Relaxed point defects in MgCdTe2 (P-4m2)

Each is one defect in a periodic cell, named by the atoms that it adds and removes. Nearby atoms may have rearranged, and its site needn't be the most stable one. Unless it was free, the lattice is the bulk crystal's, which may come from another functional.

P in place of one Te atom (Cd24Mg24PTe47, atomic moments summing to 0.6 μB), loosely relaxed in r2SCAN+rVV10:
96
Lattice="9.1775 0 -12.9075 4.5888 13.7663 -6.4538 9.1775 4.5888 12.9075" pbc="T T T"
Cd 11.467 6.862 -16.11
Cd 11.493 11.499 -16.136
Te 11.471 9.181 -14.482
Te 11.492 13.834 -14.546
Te 16.056 13.82 -14.525
Mg 9.174 9.147 -12.891
Mg 13.771 9.182 -12.907
Mg 13.765 13.783 -12.937
Mg 9.185 0.212 -12.787
Mg 9.154 4.363 -12.747
P 9.19 2.262 -11.367
Te 9.183 6.818 -11.346
Te 13.764 6.882 -11.33
Te 9.18 11.476 -11.34
Te 13.764 11.485 -11.34
Te 18.362 16.065 -11.32
Cd 7.163 2.338 -9.887
Cd 11.197 2.289 -9.877
Cd 11.458 6.845 -9.668
Cd 6.905 6.858 -9.675
Cd 6.877 11.488 -9.664
Cd 11.471 11.467 -9.676
Cd 16.061 11.477 -9.684
Te 6.895 4.539 -8.062
Te 11.467 4.521 -8.068
Te 6.886 9.169 -8.033
Te 11.474 9.164 -8.034
Te 16.062 9.181 -8.032
Te 6.862 13.767 -8.004
Te 11.467 13.761 -8.021
Te 16.061 13.767 -8.025
Mg 4.612 0.016 -6.48
Mg 4.61 4.587 -6.472
Mg 9.182 4.587 -6.484
Mg 13.738 4.577 -6.471
Mg 9.179 9.167 -6.451
Mg 4.592 9.21 -6.445
Mg 13.767 9.166 -6.447
Mg 9.163 13.779 -6.441
Mg 13.765 13.76 -6.444
Mg 18.358 13.769 -6.447
Te 4.589 2.297 -4.874
Te 9.176 2.301 -4.876
Te 4.586 6.886 -4.874
Te 9.184 6.868 -4.876
Te 13.769 6.867 -4.879
Te 4.595 11.528 -4.893
Te 9.175 11.464 -4.876
Te 13.777 11.462 -4.864
Te 18.357 11.466 -4.867
Te 13.75 16.056 -4.866
Te 18.357 16.065 -4.871
Cd 2.296 2.291 -3.203
Cd 6.884 2.292 -3.219
Cd 11.472 2.3 -3.223
Cd 6.89 6.879 -3.226
Cd 11.478 6.877 -3.224
Cd 16.053 6.874 -3.201
Cd 16.069 11.442 -3.198
Cd 6.87 11.498 -3.224
Cd 11.471 11.465 -3.222
Cd 16.057 16.059 -3.224
Te 6.875 4.588 -1.562
Te 11.48 4.588 -1.566
Te 6.889 9.182 -1.581
Te 11.483 9.172 -1.571
Te 11.471 13.764 -1.575
Te 16.06 13.757 -1.572
Te 2.247 4.566 -1.524
Te 16.094 4.595 -1.54
Te 16.094 9.152 -1.535
Mg 4.571 4.564 0.018
Mg 9.182 4.586 0.005
Mg 13.784 4.613 0.009
Mg 9.186 9.18 0.001
Mg 13.779 9.155 0.012
Mg 9.159 13.787 -0.018
Mg 13.762 13.765 0.006
Te 4.532 2.285 1.614
Te 9.196 6.883 1.583
Te 13.833 6.881 1.61
Te 9.177 11.486 1.566
Te 13.778 11.467 1.578
Te 13.764 16.061 1.581
Cd 6.845 2.293 3.223
Cd 6.889 6.88 3.227
Cd 11.513 6.885 3.22
Cd 11.476 11.477 3.224
Cd 11.475 16.086 3.25
Te 6.876 4.587 4.881
Te 11.471 4.59 4.881
Te 11.473 9.179 4.877
Te 11.475 13.769 4.88
Mg 9.171 4.592 6.458
Mg 9.179 9.172 6.458
Te 9.178 6.883 8.043

Bi in place of one Te atom (BiCd12Mg12Te23, charge +1, atomic moments summing to 1.3 μB), relaxed in r2SCAN+rVV10:
48
Lattice="-4.5888 -9.1775 -6.4538 4.5888 -9.1775 6.4538 -9.1775 4.5888 6.4538" pbc="T T T"
Cd -7.084 -6.878 -3.153
Cd -2.222 -6.89 -3.123
Te -2.372 -13.762 -1.666
Te -6.834 -9.192 -1.595
Te -6.854 -4.574 -1.576
Te -2.241 -9.207 -1.517
Te -2.25 -4.567 -1.512
Mg -9.143 -9.161 -0.005
Mg -4.553 -9.163 0.012
Mg -9.157 -4.587 0.032
Mg -4.563 -4.601 0.027
Bi 0.082 -16.049 1.63
Te -4.587 -11.466 1.564
Te -0.004 -11.534 1.597
Te -9.146 -6.885 1.581
Te -4.588 -6.891 1.591
Te -0.013 -6.885 1.556
Te -9.146 -2.3 1.607
Te -4.598 -2.296 1.576
Te -0.001 -2.236 1.585
Cd -6.877 -11.47 3.199
Cd -2.313 -11.453 3.223
Cd -6.867 -6.884 3.248
Cd -2.286 -6.891 3.226
Cd -11.448 -6.829 3.202
Cd -2.311 -2.319 3.214
Cd -6.861 -2.299 3.264
Te 2.21 -9.179 4.799
Te -6.862 -13.737 4.894
Te -6.874 -9.211 4.898
Te -2.318 -9.179 4.881
Te -6.866 -4.602 4.9
Te -2.299 -4.595 4.864
Te -6.852 0.012 4.896
Mg -9.262 -9.05 6.26
Mg -0.031 -9.205 6.445
Mg -4.57 -4.589 6.449
Mg -0.019 -4.558 6.431
Mg -4.582 -9.193 6.486
Mg -9.132 -4.617 6.488
Mg -9.129 0.023 6.483
Te -4.575 -6.88 8.027
Te -0.046 -6.874 7.977
Te -4.566 -2.287 8
Cd -6.879 -2.296 9.603
Cd -6.86 -6.938 9.665
Cd -2.311 -6.885 9.702
Mg -4.667 -4.713 12.714

Bi in place of one Te atom (BiCd12Mg12Te23, charge +3), loosely relaxed in r2SCAN+rVV10:
48
Lattice="-4.5888 -9.1775 -6.4538 4.5888 -9.1775 6.4538 -9.1775 4.5888 6.4538" pbc="T T T"
Cd -2.349 -11.27 -3.19
Cd -7.438 -6.965 -2.991
Cd -2.371 -6.37 -2.685
Te -6.719 -4.647 -1.69
Te -2.381 -13.61 -1.596
Te -6.941 -9.247 -1.557
Te -2.34 -8.959 -1.576
Te -2.26 -4.12 -1.241
Mg -9.053 -4.83 -0.198
Mg -4.645 -13.654 0.012
Mg -4.641 -9.123 -0.018
Mg -0.138 -9.02 0.125
Mg -4.614 -4.612 0.131
Mg 0.08 -4.442 0.213
Te -9.204 -2.597 1.496
Te -4.633 -11.382 1.576
Te -9.292 -6.993 1.553
Te -0.027 -11.275 1.741
Te -4.547 -6.919 1.65
Te -0.017 -6.764 1.678
Te -4.842 -2.318 1.654
Te -0.059 -2.101 1.689
Cd -6.951 -6.498 2.893
Cd -6.945 -11.72 3.112
Cd -2.472 -2.321 3.182
Cd -2.408 -11.447 3.251
Cd 2.299 -6.778 3.27
Cd -2.265 -6.856 3.355
Cd -6.935 -2.437 3.541
Te -6.641 -14.114 4.542
Te -2.305 -9.199 4.911
Te -2.339 -4.537 4.905
Te -6.958 -0.029 4.901
Te 2.416 -9.018 4.96
Te -7.003 -4.78 5.045
Te -7.071 -9.786 5.3
Mg -9.294 -8.449 6.184
Mg 0.041 -9.33 6.391
Mg -4.53 -9.354 6.505
Mg -4.596 -4.688 6.471
Mg -4.641 -0.135 6.452
Bi -7.602 -11.674 7.571
Te 0.047 -6.938 7.777
Te -4.664 -7.029 7.954
Te -4.665 -2.394 8.026
Cd -2.26 -7.215 9.359
Cd -6.813 -6.662 9.697
Mg -4.301 -4.94 12.526

Bi in place of one Te atom (BiCd12Mg12Te23, charge +2, atomic moments summing to 0.6 μB), loosely relaxed in r2SCAN+rVV10:
48
Lattice="-4.5888 -9.1775 -6.4538 4.5888 -9.1775 6.4538 -9.1775 4.5888 6.4538" pbc="T T T"
Cd -2.359 -11.354 -3.278
Cd -7.386 -6.868 -2.9
Te -2.474 -13.718 -1.721
Te -6.845 -9.228 -1.594
Te -2.34 -9.088 -1.624
Te -6.8 -4.551 -1.555
Te -2.225 -4.521 -1.556
Mg -0.265 -13.207 -0.295
Mg -4.628 -13.683 0.027
Mg -9.096 -9.271 0.036
Mg -4.582 -9.149 0.002
Mg -0.108 -9.072 0.015
Mg -4.489 -4.651 0.013
Mg -9.105 -4.637 0.034
Bi 0.681 -15.959 0.959
Te -0.007 -2.133 1.493
Te -4.621 -11.411 1.605
Te -0.064 -11.34 1.628
Te -9.195 -6.957 1.592
Te -4.527 -6.911 1.63
Te -0.062 -6.787 1.552
Te -4.571 -2.363 1.575
Te -8.949 -2.429 1.69
Cd -6.879 -6.435 2.974
Cd -6.899 -11.657 3.224
Cd -2.267 -2.319 3.151
Cd -11.293 -2.161 3.24
Cd -2.362 -11.421 3.26
Cd -2.242 -6.852 3.322
Cd -6.711 -2.384 3.395
Te -6.72 -13.975 4.798
Te 2.186 -9.177 4.769
Te -2.342 -9.165 4.923
Te -2.294 -4.535 4.889
Te -6.799 -0.052 4.937
Te -6.884 -4.663 5.062
Te -7.03 -9.713 5.368
Mg -0.019 -9.286 6.438
Mg -4.516 -4.643 6.509
Mg -9.118 0.098 6.465
Mg -4.504 -9.303 6.638
Te 0.05 -6.91 7.891
Te -4.563 -6.939 8.044
Te -4.589 -2.353 8.072
Cd -2.22 -7.083 9.587
Cd -6.876 -6.902 9.625
Cd -6.939 -2.305 9.598
Mg -4.595 -4.723 12.492

Bi in place of one Te atom (BiCd24Mg24Te47, charge -1), relaxed in r2SCAN+rVV10:
96
Lattice="9.1775 0 -12.9075 4.5888 13.7663 -6.4538 9.1775 4.5888 12.9075" pbc="T T T"
Cd 11.486 11.517 -16.116
Te 11.47 9.194 -14.489
Te 11.454 13.791 -14.465
Te 16.073 13.777 -14.467
Mg 9.181 9.2 -12.914
Mg 13.759 9.177 -12.904
Mg 13.763 13.766 -12.929
Bi 9.174 2.296 -11.491
Te 9.168 6.937 -11.326
Te 13.745 6.882 -11.331
Te 9.183 11.479 -11.337
Te 13.76 11.474 -11.328
Te 18.344 16.049 -11.344
Cd 7.022 2.298 -9.758
Cd 11.326 2.294 -9.754
Cd 6.886 6.846 -9.661
Cd 11.448 6.851 -9.665
Cd 6.896 11.457 -9.689
Cd 11.467 11.474 -9.673
Cd 16.054 11.471 -9.683
Te 6.861 4.571 -8.013
Te 11.483 4.58 -8.014
Te 6.881 9.169 -8.035
Te 11.461 9.174 -8.029
Te 16.054 9.177 -8.026
Te 6.894 13.737 -8.048
Te 11.458 13.771 -8.024
Te 16.057 13.769 -8.029
Mg 9.173 4.594 -6.478
Mg 4.594 9.158 -6.456
Mg 13.753 9.171 -6.454
Mg 13.754 13.776 -6.46
Mg 18.356 13.777 -6.456
Mg 4.593 0.006 -6.45
Mg 4.59 4.582 -6.448
Mg 13.758 4.593 -6.45
Mg 9.17 9.18 -6.448
Mg 9.16 13.797 -6.435
Te 4.575 2.294 -4.868
Te 9.167 2.298 -4.884
Te 4.595 6.879 -4.885
Te 9.174 6.883 -4.874
Te 13.773 6.885 -4.865
Te 4.591 11.417 -4.868
Te 9.163 11.478 -4.878
Te 13.748 11.479 -4.896
Te 18.353 11.482 -4.886
Te 13.776 16.065 -4.877
Te 18.367 16.069 -4.879
Cd 2.289 2.294 -3.193
Cd 6.878 2.299 -3.225
Cd 11.461 2.3 -3.234
Cd 2.305 6.906 -3.239
Cd 6.881 6.883 -3.222
Cd 11.468 6.883 -3.225
Cd 16.064 6.882 -3.195
Cd 6.872 11.501 -3.205
Cd 11.458 11.471 -3.23
Cd 16.045 11.479 -3.245
Cd 16.071 16.076 -3.232
Te 2.311 4.627 -1.601
Te 6.873 4.593 -1.565
Te 11.47 4.587 -1.569
Te 16.047 4.553 -1.601
Te 6.877 9.18 -1.572
Te 11.471 9.182 -1.571
Te 16.044 9.21 -1.599
Te 11.479 13.765 -1.571
Te 16.064 13.774 -1.588
Mg 4.572 4.567 0.016
Mg 9.171 4.591 0
Mg 13.776 4.613 0.009
Mg 13.774 9.145 0.01
Mg 9.172 9.172 -0.001
Mg 18.358 9.24 -0.015
Mg 13.774 13.748 -0.002
Mg 9.172 13.753 -0.004
Te 4.593 2.298 1.609
Te 9.156 6.881 1.581
Te 13.757 6.879 1.607
Te 9.182 11.462 1.584
Te 13.77 11.456 1.576
Te 13.768 16.044 1.57
Cd 6.878 2.297 3.221
Cd 6.861 6.877 3.225
Cd 11.473 6.88 3.213
Cd 11.478 11.45 3.23
Cd 11.461 16.042 3.212
Te 6.886 4.589 4.892
Te 11.468 4.596 4.888
Te 11.465 9.163 4.891
Te 11.475 13.752 4.874
Mg 13.763 18.292 6.444
Mg 9.179 4.589 6.466
Mg 9.172 9.173 6.463
Te 9.177 6.882 8.043

Bi in place of one Te atom (BiCd24Mg24Te47, atomic moments summing to 0.6 μB), relaxed in r2SCAN+rVV10:
96
Lattice="9.1775 0 -12.9075 4.5888 13.7663 -6.4538 9.1775 4.5888 12.9075" pbc="T T T"
Cd 11.456 11.499 -16.111
Te 11.47 9.185 -14.478
Te 11.461 13.769 -14.448
Te 16.083 13.761 -14.444
Mg 9.18 9.133 -12.893
Mg 13.766 9.179 -12.902
Mg 9.168 13.751 -12.894
Mg 13.771 13.767 -12.902
Bi 9.175 2.334 -11.314
Te 9.174 6.798 -11.334
Te 13.757 6.886 -11.33
Te 9.189 11.44 -11.336
Te 13.764 11.471 -11.327
Te 18.348 16.056 -11.333
Cd 6.898 2.296 -9.667
Cd 11.456 2.27 -9.673
Cd 6.872 6.857 -9.662
Cd 11.472 6.856 -9.669
Cd 6.897 11.449 -9.697
Cd 11.475 11.472 -9.674
Cd 16.059 11.473 -9.679
Te 6.939 13.767 -8.068
Te 6.867 4.59 -7.995
Te 11.485 4.581 -8.01
Te 6.882 9.174 -8.029
Te 11.457 9.17 -8.039
Te 16.053 9.178 -8.028
Te 11.469 13.772 -8.033
Te 16.06 13.769 -8.031
Mg 9.18 4.592 -6.458
Mg 13.752 9.178 -6.466
Mg 13.762 13.778 -6.463
Mg 18.352 13.776 -6.458
Mg 4.58 4.603 -6.439
Mg 13.773 4.587 -6.449
Mg 4.594 9.222 -6.44
Mg 9.175 9.181 -6.449
Mg 9.198 13.787 -6.427
Te 4.602 2.292 -4.887
Te 9.176 2.299 -4.879
Te 4.598 6.917 -4.884
Te 9.172 6.887 -4.879
Te 13.746 6.887 -4.889
Te 4.584 11.547 -4.865
Te 9.169 11.475 -4.878
Te 13.741 11.48 -4.901
Te 18.352 11.479 -4.885
Te 13.781 16.061 -4.876
Te 18.356 16.062 -4.876
Cd 16.045 6.889 -3.258
Cd 16.038 11.5 -3.264
Cd 6.89 2.301 -3.225
Cd 11.464 2.297 -3.227
Cd 6.886 6.889 -3.222
Cd 11.46 6.884 -3.224
Cd 6.89 11.499 -3.206
Cd 11.462 11.474 -3.226
Cd 11.491 16.062 -3.219
Cd 16.066 16.065 -3.218
Te 2.353 4.607 -1.621
Te 6.886 4.596 -1.574
Te 11.463 4.589 -1.575
Te 16.013 4.596 -1.605
Te 6.874 9.186 -1.58
Te 11.461 9.181 -1.576
Te 15.992 9.195 -1.63
Te 11.483 13.764 -1.571
Te 16.07 13.762 -1.574
Mg 18.346 9.224 -0.207
Mg 4.609 4.58 0.023
Mg 9.175 4.59 0.007
Mg 13.741 4.603 0.022
Mg 9.168 9.178 0.002
Mg 13.741 9.16 0.02
Mg 9.197 13.755 0.014
Mg 13.774 13.754 0.001
Te 4.616 2.299 1.601
Te 9.16 6.885 1.578
Te 13.743 6.882 1.601
Te 9.185 11.465 1.59
Te 13.766 11.465 1.58
Te 13.769 16.054 1.574
Cd 6.872 6.882 3.23
Cd 11.456 6.883 3.229
Cd 11.478 11.462 3.24
Cd 11.466 16.04 3.211
Te 6.888 4.592 4.887
Te 11.47 4.593 4.887
Te 11.467 9.171 4.891
Te 11.479 13.767 4.887
Mg 13.775 18.306 6.282
Mg 9.179 4.588 6.457
Mg 9.17 9.18 6.451
Te 9.178 6.885 8.03
Cd 11.484 6.889 9.653
Cd 11.482 11.509 9.654

Na in place of one Cd atom (Cd11Mg12NaTe24, charge +1), loosely relaxed in r2SCAN+rVV10:
48
Lattice="-4.5888 -9.1775 -6.4538 4.5888 -9.1775 6.4538 -9.1775 4.5888 6.4538" pbc="T T T"
Cd -2.22 -11.551 -3.113
Cd -7.398 -6.854 -2.795
Na -2.188 -6.852 -2.459
Te -2.197 -13.863 -1.503
Te -6.885 -9.237 -1.519
Te -6.935 -4.473 -1.477
Te -2.257 -9.449 -1.331
Te -2.283 -4.261 -1.305
Mg -9.398 -4.589 -0.163
Mg -13.593 -4.659 -0.081
Mg -4.547 -13.73 -0.05
Mg -9.209 -9.155 0.034
Mg -4.571 -9.242 0.067
Mg -4.6 -4.538 0.067
Mg -0.003 -9.275 0.162
Mg -0.028 -4.497 0.184
Te 0.914 -16.06 1.334
Te -10.01 -2.26 1.287
Te -4.513 -6.874 1.512
Te -9.268 -6.802 1.488
Te -4.627 -11.53 1.604
Te 0.019 -6.891 1.597
Te -4.696 -2.25 1.643
Te 0.091 -11.582 1.679
Te 0.079 -2.194 1.706
Cd -6.892 -6.738 2.959
Cd -6.979 -11.501 3.135
Cd -2.293 -11.452 3.154
Cd -2.27 -6.901 3.243
Cd -2.303 -2.313 3.176
Cd -6.516 -2.263 3.716
Te -6.937 -9.059 4.535
Te -6.934 -13.916 4.574
Te -2.298 -9.215 4.889
Te 2.385 -9.113 4.947
Te -6.949 -4.686 4.906
Te -2.278 -4.587 4.862
Te -6.959 0.134 4.943
Mg -4.757 -9.154 6.185
Mg 0.038 -9.226 6.406
Mg -8.988 -9.122 6.356
Mg -4.585 -4.651 6.407
Te -4.653 -6.982 7.899
Te 0.086 -6.904 7.928
Te -4.663 -2.334 7.928
Cd -2.309 -7.028 9.401
Cd -6.784 -6.808 9.743
Cd -6.867 -2.307 9.682

Na in place of one Cd atom (Cd23Mg24NaTe48, charge -1), relaxed in r2SCAN+rVV10:
96
Lattice="9.1775 0 -12.9075 4.5888 13.7663 -6.4538 9.1775 4.5888 12.9075" pbc="T T T"
Cd 11.498 11.481 -16.129
Te 11.472 9.179 -14.484
Te 11.474 13.775 -14.483
Te 16.061 13.683 -14.397
Mg 9.183 9.167 -12.897
Mg 13.763 9.159 -12.896
Mg 13.78 13.731 -12.897
Mg 9.192 13.764 -12.911
Te 9.107 2.291 -11.415
Te 18.359 16.056 -11.355
Te 9.184 6.875 -11.336
Te 13.753 6.866 -11.337
Te 13.747 11.443 -11.311
Te 9.175 11.471 -11.337
Na 11.474 2.276 -9.678
Cd 6.9 6.87 -9.673
Cd 6.886 11.482 -9.676
Cd 11.465 11.461 -9.682
Cd 16.056 11.465 -9.68
Cd 11.467 6.855 -9.644
Te 11.494 13.754 -8.064
Te 6.889 4.575 -8.031
Te 11.47 4.65 -7.958
Te 6.882 9.177 -8.032
Te 11.459 9.196 -8.032
Te 16.062 9.172 -8.018
Te 6.887 13.756 -8.023
Te 16.072 13.769 -8.034
Mg 4.611 4.586 -6.454
Mg 9.177 9.196 -6.451
Mg 13.751 9.191 -6.459
Mg 9.215 13.79 -6.468
Mg 13.769 13.784 -6.467
Mg 18.363 13.769 -6.454
Mg 9.195 4.624 -6.448
Mg 13.741 4.628 -6.445
Mg 4.595 9.19 -6.446
Te 4.591 2.29 -4.879
Te 9.175 2.294 -4.896
Te 4.585 6.886 -4.886
Te 9.156 6.913 -4.864
Te 13.781 6.916 -4.855
Te 4.602 11.475 -4.882
Te 9.168 11.487 -4.885
Te 13.759 11.493 -4.89
Te 18.364 11.474 -4.881
Te 13.803 16.062 -4.869
Te 18.373 16.06 -4.873
Cd 11.476 2.292 -3.256
Cd 2.309 2.289 -3.208
Cd 6.899 2.293 -3.239
Cd 2.303 6.874 -3.218
Cd 6.875 6.893 -3.228
Cd 11.463 6.896 -3.225
Cd 16.069 6.892 -3.217
Cd 6.888 11.486 -3.187
Cd 11.459 11.496 -3.229
Cd 16.056 11.489 -3.243
Cd 16.078 16.062 -3.221
Te 2.299 4.593 -1.575
Te 6.903 4.601 -1.61
Te 11.469 4.585 -1.585
Te 16.041 4.566 -1.605
Te 6.869 9.153 -1.568
Te 11.459 9.196 -1.567
Te 16.045 9.212 -1.596
Te 11.471 13.781 -1.564
Te 16.067 13.768 -1.569
Mg 4.625 4.564 -0.014
Mg 9.175 4.58 -0.005
Mg 13.762 4.586 -0.006
Mg 18.325 4.603 -0.014
Mg 9.16 9.17 0.008
Mg 13.761 9.181 -0.001
Mg 18.331 9.158 -0.011
Mg 9.16 13.724 0.011
Mg 13.763 13.768 -0.001
Te 4.665 2.294 1.499
Te 9.16 6.871 1.581
Te 13.728 6.882 1.571
Te 9.207 11.445 1.617
Te 13.776 11.475 1.581
Te 13.769 16.062 1.575
Cd 6.866 2.3 3.194
Cd 6.859 6.869 3.231
Cd 11.457 6.881 3.232
Cd 16.073 6.877 3.175
Cd 11.493 11.464 3.249
Cd 11.454 16.049 3.202
Te 6.88 4.582 4.892
Te 11.476 4.591 4.888
Te 11.483 9.168 4.896
Te 11.48 13.771 4.882
Mg 9.173 4.591 6.453
Mg 9.183 9.173 6.46
Te 9.19 6.881 8.039
